Relaxed point defects in SnS (Pnma)

Each is one defect in a periodic cell, named by the atoms that it adds and removes. Nearby atoms may have rearranged, and its site needn't be the most stable one. Unless it was free, the lattice is the bulk crystal's, which may come from another functional.

One interstitial Pb atom (PbS24Sn24, charge +2), loosely relaxed in r2SCAN+rVV10:
49
Lattice="0 -3.956 -8.8889 0 -11.868 0 -11.1759 0 -4.4445" pbc="T T T"
Sn -9.807 -6.925 -12.739
Sn -10.121 -14.876 -12.537
S -9.544 -8.954 -11.042
S -9.622 -12.832 -10.924
S -9.669 -5.084 -10.785
Sn -6.944 -8.963 -10.659
Sn -7.066 -4.935 -10.68
Sn -7.111 -12.833 -10.329
Sn -1.401 -12.785 -9.398
Sn -1.341 -8.886 -9.383
S -3.918 -4.748 -9.104
S -4.036 -12.767 -8.96
S -3.971 -8.868 -8.888
S -7.285 -7.062 -8.777
S -7.25 -3.002 -8.798
S -7.189 -10.847 -8.699
Sn -9.88 -10.918 -8.304
Sn -9.972 -6.863 -8.287
Sn -9.906 -2.989 -8.296
Sn -4.246 -2.886 -7.224
Sn -4.181 -10.839 -7.14
Sn -4.078 -6.886 -7.123
S -1.466 -6.734 -7.01
S -1.597 -10.904 -6.792
Sn -7.178 -8.683 -6.785
S -1.64 -2.89 -6.754
S -9.6 -12.909 -6.587
S -9.567 -4.952 -6.551
S -9.662 -8.98 -6.515
Sn -6.927 -4.958 -6.179
Sn -7.006 -13.019 -6.102
Sn -1.025 -8.853 -5.232
Sn -1.366 -4.911 -5.058
Sn -1.39 -12.854 -4.945
S -3.523 -8.318 -4.865
S -7.239 -6.898 -4.469
S -3.97 -4.793 -4.546
S -4 -12.821 -4.38
S -7.188 -3.107 -4.338
Pb -5.85 -9.515 -4.169
S -7.615 -11.512 -4.108
Sn -9.822 -6.929 -3.925
Sn -4.081 -6.754 -2.808
Sn -4.231 -2.961 -2.691
S -1.521 -10.734 -2.386
Sn -3.992 -11.148 -2.337
S -1.55 -6.846 -2.274
S -1.606 -2.973 -2.284
Sn -1.235 -1.009 -0.607

One interstitial Pb atom (PbS24Sn24, charge +4), loosely relaxed in r2SCAN+rVV10:
49
Lattice="0 -3.956 -8.8889 0 -11.868 0 -11.1759 0 -4.4445" pbc="T T T"
Sn -9.966 -14.853 -12.772
Sn -10.016 -6.995 -12.591
S -9.766 -12.823 -11.159
Pb -7.13 -12.793 -11.098
S -9.558 -4.968 -10.966
S -9.584 -9.013 -10.934
Sn -6.95 -8.928 -10.585
Sn -6.904 -5.081 -10.612
S -4.004 -12.459 -9.491
S -4 -8.782 -9.115
S -4.042 -4.91 -8.969
S -7.346 -2.97 -9.032
S -7.235 -11.012 -8.87
S -7.203 -7.007 -8.776
Sn -9.876 -10.92 -8.362
Sn -9.844 -6.923 -8.411
Sn -10 -2.942 -8.335
Sn -5.831 -13.163 -7.981
Sn -4.092 -10.613 -7.281
Sn -4.259 -6.951 -7.284
Sn -3.968 -3.282 -7.032
S -1.554 -2.87 -6.961
S -1.597 -10.794 -6.905
S -1.614 -6.905 -6.849
S -9.662 -8.959 -6.609
S -9.642 -4.937 -6.65
S -9.675 -12.92 -6.481
Sn -7.039 -8.921 -6.305
Sn -7.078 -4.977 -6.301
Sn -7.352 -12.995 -5.635
Sn -1.415 -12.783 -5.118
Sn -1.372 -8.894 -5.07
Sn -1.255 -4.965 -5.129
S -3.976 -4.715 -4.88
S -4.047 -12.784 -4.692
S -4.035 -8.892 -4.648
S -7.27 -6.939 -4.529
S -7.245 -10.933 -4.353
S -7.247 -3.144 -4.246
Sn -9.931 -6.84 -3.986
Sn -4.216 -10.866 -2.855
Sn -4.181 -6.864 -2.936
Sn -4.214 -2.86 -2.947
S -1.605 -6.814 -2.609
S -1.623 -10.903 -2.492
S -1.63 -2.903 -2.502
Sn -1.255 -8.893 -0.866
Sn -1.372 -4.92 -0.757
Sn -1.405 -1.012 -0.676

One interstitial Pb atom (PbS24Sn24), loosely relaxed in r2SCAN+rVV10:
49
Lattice="0 -3.956 -8.8889 0 -11.868 0 -11.1759 0 -4.4445" pbc="T T T"
Sn -9.848 -14.798 -12.753
Sn -9.844 -6.916 -12.746
S -9.583 -12.825 -10.977
S -9.575 -8.932 -10.957
S -9.62 -4.981 -10.906
Sn -6.955 -12.887 -10.636
Sn -6.953 -8.896 -10.565
Sn -6.994 -4.973 -10.578
Sn -1.373 -12.8 -9.263
Sn -1.323 -8.882 -9.304
Sn -1.367 -4.909 -9.338
S -4.031 -12.826 -9.078
S -4.052 -8.824 -9.095
S -4.067 -4.869 -9.133
S -7.004 -10.942 -8.772
S -7.167 -6.962 -8.775
S -7.144 -2.981 -8.83
Sn -9.739 -6.887 -8.277
Sn -9.667 -2.912 -8.273
Sn -9.402 -10.873 -8.051
S -1.707 -10.741 -7.416
Sn -4.305 -6.868 -7.379
Sn -4.247 -10.835 -7.328
Sn -4.26 -2.95 -7.345
S -1.712 -6.809 -7.206
S -1.688 -3.054 -7.219
S -9.523 -4.91 -6.546
S -9.429 -12.882 -6.418
S -9.466 -8.92 -6.419
Sn -6.874 -4.946 -6.08
Sn -6.808 -8.894 -6.001
Sn -6.745 -12.913 -5.929
Sn -1.47 -5.075 -4.993
Sn -1.448 -8.117 -4.864
Pb -0.858 -11.072 -4.847
Sn -1.442 -2.118 -4.721
S -3.954 -12.889 -4.508
S -3.967 -8.785 -4.527
S -4.021 -4.925 -4.482
S -7.19 -10.911 -4.268
S -7.172 -6.926 -4.32
S -7.195 -3.052 -4.272
Sn -9.784 -6.877 -3.916
Sn -4.229 -10.876 -2.753
Sn -4.256 -6.887 -2.67
Sn -4.353 -2.961 -2.688
S -1.71 -10.828 -2.212
S -1.658 -6.887 -2.217
S -1.783 -2.922 -2.19

One interstitial Pb atom (PbS24Sn24, charge +1, atomic moments summing to 0.6 μB), loosely relaxed in r2SCAN+rVV10:
49
Lattice="0 -3.956 -8.8889 0 -11.868 0 -11.1759 0 -4.4445" pbc="T T T"
Sn -9.835 -14.836 -12.69
Sn -9.842 -6.958 -12.68
S -9.568 -12.839 -10.963
S -9.569 -8.992 -10.91
S -9.626 -5.023 -10.856
Sn -6.948 -12.932 -10.571
Sn -6.955 -8.948 -10.482
Sn -6.995 -5.001 -10.532
Sn -1.386 -12.853 -9.354
Sn -1.377 -8.852 -9.343
S -4.07 -4.862 -9.16
S -4.035 -12.844 -9.102
S -4.065 -8.797 -9.126
S -7.176 -3.018 -8.782
S -6.985 -10.993 -8.7
S -7.176 -6.998 -8.718
Sn -9.74 -6.933 -8.208
Sn -9.736 -2.965 -8.225
Sn -9.376 -10.954 -7.901
S -1.687 -10.777 -7.533
Sn -4.324 -6.853 -7.387
Sn -4.32 -2.948 -7.369
Sn -4.247 -10.84 -7.349
S -1.698 -6.787 -7.149
S -1.684 -3.03 -7.112
S -9.525 -4.961 -6.488
S -9.477 -12.969 -6.304
S -9.464 -8.949 -6.319
Sn -6.798 -8.928 -5.961
Sn -6.872 -4.968 -6.048
Sn -6.797 -12.975 -5.893
Pb -0.611 -10.789 -5.065
Sn -1.433 -4.926 -5.128
Sn -1.526 -13.616 -4.796
Sn -1.523 -8.002 -4.796
S -4.021 -12.844 -4.586
S -3.995 -8.767 -4.549
S -4.008 -4.902 -4.541
S -7.118 -6.945 -4.284
S -7.177 -10.956 -4.237
S -7.183 -3.108 -4.206
Sn -9.72 -6.922 -3.938
Sn -4.221 -10.843 -2.792
Sn -4.341 -2.96 -2.764
Sn -4.298 -6.844 -2.714
S -1.662 -10.851 -2.362
S -1.701 -2.917 -2.364
S -1.649 -6.88 -2.241
Sn -1.421 -0.962 -0.574

One interstitial Pb atom (PbS24Sn24, charge +3, atomic moments summing to 0.7 μB), loosely relaxed in r2SCAN+rVV10:
49
Lattice="0 -3.956 -8.8889 0 -11.868 0 -11.1759 0 -4.4445" pbc="T T T"
Sn -9.975 -14.853 -12.777
Sn -10.018 -7.007 -12.599
S -9.751 -12.834 -11.146
Pb -7.103 -12.82 -11.078
S -9.576 -4.974 -10.971
S -9.598 -9.02 -10.938
Sn -6.946 -8.948 -10.597
Sn -6.924 -5.05 -10.595
S -3.916 -12.448 -9.615
S -3.988 -8.781 -9.131
S -4.04 -4.931 -9.005
S -7.315 -2.956 -8.971
S -7.292 -10.974 -8.863
S -7.195 -7.016 -8.788
Sn -9.905 -10.922 -8.358
Sn -9.83 -6.919 -8.398
Sn -9.96 -2.934 -8.359
Sn -5.768 -13.049 -7.953
Sn -4.068 -10.598 -7.281
Sn -4.266 -6.943 -7.302
Sn -3.984 -3.294 -7.042
S -1.548 -2.866 -6.983
S -1.581 -10.81 -6.902
S -1.623 -6.915 -6.843
S -9.651 -8.955 -6.61
S -9.625 -4.927 -6.647
S -9.75 -12.93 -6.504
Sn -7.037 -8.948 -6.294
Sn -7.061 -4.963 -6.245
Sn -7.393 -13.017 -5.633
Sn -1.419 -12.814 -5.122
Sn -1.37 -8.894 -5.07
Sn -1.256 -4.956 -5.135
S -3.962 -4.741 -4.864
S -4.052 -12.783 -4.689
S -4.03 -8.894 -4.651
S -7.274 -6.962 -4.513
S -7.28 -10.918 -4.316
S -7.29 -3.178 -4.171
Sn -9.937 -6.858 -3.978
Sn -4.239 -2.87 -2.951
Sn -4.182 -6.857 -2.917
Sn -4.219 -10.863 -2.845
S -1.571 -6.789 -2.648
S -1.63 -10.904 -2.494
S -1.651 -2.908 -2.512
Sn -1.275 -8.874 -0.864
Sn -1.359 -4.913 -0.785
Sn -1.396 -1.014 -0.691

One interstitial Pb atom (PbS24Sn24, charge +4), loosely relaxed in HSE06:
49
Lattice="0 -3.956 -8.8889 0 -11.868 0 -11.1759 0 -4.4445" pbc="T T T"
Sn -9.951 -14.868 -12.766
Sn -10.002 -6.985 -12.578
S -9.777 -12.835 -11.145
Pb -7.147 -12.793 -11.094
S -9.588 -9.008 -10.918
S -9.572 -4.965 -10.941
Sn -6.953 -8.93 -10.574
Sn -6.915 -5.09 -10.61
S -4.041 -12.45 -9.491
S -4 -8.776 -9.125
S -4.045 -4.911 -8.981
S -7.328 -2.97 -9.012
S -7.206 -11.036 -8.85
S -7.195 -7.013 -8.765
Sn -9.854 -10.916 -8.354
Sn -9.836 -6.926 -8.396
Sn -9.991 -2.947 -8.312
Sn -5.824 -13.193 -7.95
Sn -4.086 -10.596 -7.285
Sn -4.25 -6.943 -7.287
Sn -3.952 -3.292 -7.048
S -1.544 -2.865 -6.983
S -1.591 -10.79 -6.926
S -1.61 -6.906 -6.868
S -9.667 -8.961 -6.597
S -9.65 -4.943 -6.625
S -9.671 -12.923 -6.463
Sn -7.049 -8.914 -6.294
Sn -7.088 -4.994 -6.289
Sn -7.354 -12.98 -5.632
Sn -1.283 -4.967 -5.15
Sn -1.423 -12.781 -5.13
Sn -1.38 -8.89 -5.083
S -3.997 -4.692 -4.918
S -4.052 -12.782 -4.713
S -4.038 -8.883 -4.659
S -7.273 -6.948 -4.511
S -7.236 -10.941 -4.343
S -7.235 -3.123 -4.251
Sn -9.92 -6.844 -3.967
Sn -4.205 -2.865 -2.969
Sn -4.214 -10.864 -2.875
Sn -4.181 -6.858 -2.949
S -1.61 -6.814 -2.621
S -1.618 -10.901 -2.508
S -1.622 -2.897 -2.517
Sn -1.263 -8.895 -0.877
Sn -1.381 -4.912 -0.766
Sn -1.411 -1.015 -0.682

One interstitial Pb atom (PbS24Sn24, charge +3, atomic moments summing to 0.7 μB), relaxed in HSE06:
49
Lattice="0 -3.956 -8.8889 0 -11.868 0 -11.1759 0 -4.4445" pbc="T T T"
Sn -9.961 -14.862 -12.767
Sn -10.012 -7 -12.581
S -9.763 -12.843 -11.13
Pb -7.123 -12.821 -11.07
S -9.604 -9.016 -10.922
S -9.591 -4.973 -10.948
Sn -6.953 -8.947 -10.587
Sn -6.935 -5.062 -10.586
S -3.937 -12.442 -9.632
S -3.989 -8.775 -9.141
S -4.042 -4.929 -9.013
S -7.301 -2.959 -8.949
S -7.273 -10.983 -8.847
S -7.186 -7.024 -8.771
Sn -9.821 -6.926 -8.385
Sn -9.886 -10.914 -8.349
Sn -9.947 -2.943 -8.338
Sn -5.763 -13.066 -7.93
Sn -4.059 -10.585 -7.288
Sn -4.258 -6.934 -7.304
Sn -3.971 -3.296 -7.057
S -1.539 -2.862 -7.006
S -1.571 -10.802 -6.925
S -1.617 -6.918 -6.86
S -9.654 -8.955 -6.596
S -9.635 -4.937 -6.624
S -9.748 -12.933 -6.484
Sn -7.051 -8.943 -6.277
Sn -7.072 -4.978 -6.232
Sn -7.398 -13.012 -5.625
Sn -1.282 -4.959 -5.154
Sn -1.424 -12.807 -5.133
Sn -1.378 -8.891 -5.083
S -3.98 -4.719 -4.908
S -4.05 -12.784 -4.713
S -4.032 -8.89 -4.668
S -7.274 -6.968 -4.495
S -7.273 -10.934 -4.302
S -7.288 -3.161 -4.169
Sn -9.921 -6.862 -3.96
Sn -4.231 -2.875 -2.976
Sn -4.212 -10.863 -2.869
Sn -4.173 -6.854 -2.927
S -1.571 -6.786 -2.662
S -1.626 -10.902 -2.506
S -1.644 -2.904 -2.53
Sn -1.29 -8.873 -0.873
Sn -1.367 -4.904 -0.798
Sn -1.403 -1.018 -0.698

One interstitial Pb atom (PbS24Sn24, charge +2), loosely relaxed in HSE06:
49
Lattice="0 -3.956 -8.8889 0 -11.868 0 -11.1759 0 -4.4445" pbc="T T T"
Sn -9.797 -6.928 -12.724
Sn -10.124 -14.867 -12.52
S -9.542 -8.957 -11.029
S -9.624 -12.836 -10.91
S -9.672 -5.073 -10.783
Sn -7.082 -4.939 -10.675
Sn -6.947 -8.969 -10.644
Sn -7.117 -12.84 -10.327
Sn -1.405 -12.782 -9.419
Sn -1.346 -8.876 -9.391
S -3.908 -4.731 -9.134
S -4.026 -12.762 -8.971
S -3.974 -8.869 -8.897
S -7.3 -7.081 -8.752
S -7.242 -2.996 -8.791
S -7.189 -10.868 -8.691
Sn -9.869 -10.934 -8.29
Sn -9.973 -6.856 -8.275
Sn -9.894 -2.985 -8.294
Sn -4.172 -10.838 -7.159
Sn -4.246 -2.881 -7.236
Sn -4.073 -6.885 -7.129
S -1.473 -6.744 -7.008
S -1.591 -10.902 -6.811
Sn -7.199 -8.69 -6.775
S -1.645 -2.889 -6.763
S -9.599 -12.918 -6.562
S -9.661 -8.983 -6.518
S -9.567 -4.949 -6.535
Sn -6.932 -4.954 -6.157
Sn -7.015 -13.017 -6.081
Sn -1.037 -8.862 -5.245
Sn -1.378 -4.909 -5.069
Sn -1.402 -12.848 -4.956
S -3.536 -8.3 -4.892
S -3.975 -4.79 -4.569
S -7.225 -6.908 -4.464
S -4.001 -12.815 -4.38
S -7.183 -3.104 -4.313
Pb -5.834 -9.529 -4.17
S -7.617 -11.513 -4.072
Sn -9.805 -6.933 -3.917
Sn -4.078 -6.741 -2.826
Sn -4.227 -2.967 -2.706
S -1.517 -10.74 -2.397
Sn -3.968 -11.141 -2.345
S -1.555 -6.833 -2.284
S -1.606 -2.968 -2.305
Sn -1.236 -1.013 -0.614

One interstitial Pb atom (PbS24Sn24, charge +1, atomic moments summing to 0.6 μB), relaxed in HSE06:
49
Lattice="0 -3.956 -8.8889 0 -11.868 0 -11.1759 0 -4.4445" pbc="T T T"
Sn -9.826 -14.838 -12.682
Sn -9.835 -6.954 -12.663
S -9.565 -12.853 -10.947
S -9.569 -8.984 -10.903
S -9.625 -5.024 -10.841
Sn -6.954 -12.941 -10.563
Sn -6.962 -8.943 -10.485
Sn -6.999 -5.006 -10.525
Sn -1.399 -12.84 -9.362
Sn -1.39 -8.861 -9.352
S -4.069 -4.863 -9.174
S -4.031 -12.833 -9.098
S -4.06 -8.801 -9.125
S -7.175 -3.03 -8.774
S -7.007 -10.993 -8.691
S -7.172 -7 -8.713
Sn -9.73 -6.927 -8.199
Sn -9.732 -2.973 -8.217
Sn -9.374 -10.95 -7.882
S -1.674 -10.782 -7.525
Sn -4.237 -10.84 -7.35
Sn -4.313 -6.845 -7.393
Sn -4.31 -2.954 -7.38
S -1.692 -6.776 -7.169
S -1.678 -3.038 -7.123
S -9.527 -4.962 -6.47
S -9.484 -12.957 -6.306
S -9.465 -8.959 -6.313
Sn -6.805 -8.933 -5.957
Sn -6.885 -4.972 -6.033
Sn -6.804 -12.967 -5.898
Sn -1.435 -4.922 -5.142
Pb -0.619 -10.791 -5.049
Sn -1.537 -13.609 -4.816
Sn -1.54 -7.994 -4.819
S -4.019 -12.843 -4.595
S -3.996 -8.759 -4.555
S -4.009 -4.903 -4.55
S -7.12 -6.958 -4.272
S -7.171 -10.959 -4.225
S -7.183 -3.096 -4.201
Sn -9.714 -6.927 -3.901
Sn -4.209 -10.844 -2.798
Sn -4.332 -2.962 -2.773
Sn -4.291 -6.843 -2.726
S -1.666 -10.857 -2.366
S -1.699 -2.898 -2.4
S -1.649 -6.884 -2.256
Sn -1.427 -0.97 -0.594

One interstitial Pb atom (PbS24Sn24), relaxed in HSE06:
49
Lattice="0 -3.956 -8.8889 0 -11.868 0 -11.1759 0 -4.4445" pbc="T T T"
Sn -9.775 -10.842 -12.773
Sn -9.843 -14.808 -12.739
Sn -9.842 -6.915 -12.724
S -9.572 -12.843 -10.961
S -9.571 -8.933 -10.939
S -9.62 -4.987 -10.888
Sn -6.958 -12.897 -10.62
Sn -6.955 -8.896 -10.562
Sn -6.999 -4.974 -10.574
Sn -1.373 -4.917 -9.358
Sn -1.378 -12.793 -9.273
Sn -1.333 -8.886 -9.311
S -4.026 -12.809 -9.083
S -4.04 -8.832 -9.098
S -4.058 -4.871 -9.145
S -7.032 -10.941 -8.765
S -7.166 -6.962 -8.771
S -7.154 -2.995 -8.817
Sn -9.723 -6.889 -8.261
Sn -9.667 -2.922 -8.251
Sn -9.407 -10.877 -8.028
S -1.702 -10.762 -7.419
Sn -4.294 -6.864 -7.387
Sn -4.249 -2.947 -7.361
Sn -4.235 -10.835 -7.328
S -1.713 -6.802 -7.232
S -1.691 -3.048 -7.244
S -9.514 -4.921 -6.523
S -9.427 -12.881 -6.413
S -9.459 -8.927 -6.411
Sn -6.879 -4.951 -6.064
Sn -6.813 -8.9 -5.992
Sn -6.749 -12.913 -5.935
Sn -1.481 -5.067 -4.999
Pb -0.872 -11.038 -4.852
Sn -1.465 -8.095 -4.877
Sn -1.445 -2.085 -4.746
S -3.955 -12.888 -4.519
S -3.968 -8.776 -4.529
S -4.019 -4.917 -4.497
S -7.188 -10.92 -4.263
S -7.173 -6.937 -4.303
S -7.201 -3.047 -4.262
Sn -4.226 -10.876 -2.761
Sn -4.249 -6.882 -2.686
Sn -4.334 -2.955 -2.7
S -1.723 -10.835 -2.22
S -1.665 -6.884 -2.245
S -1.783 -2.916 -2.223
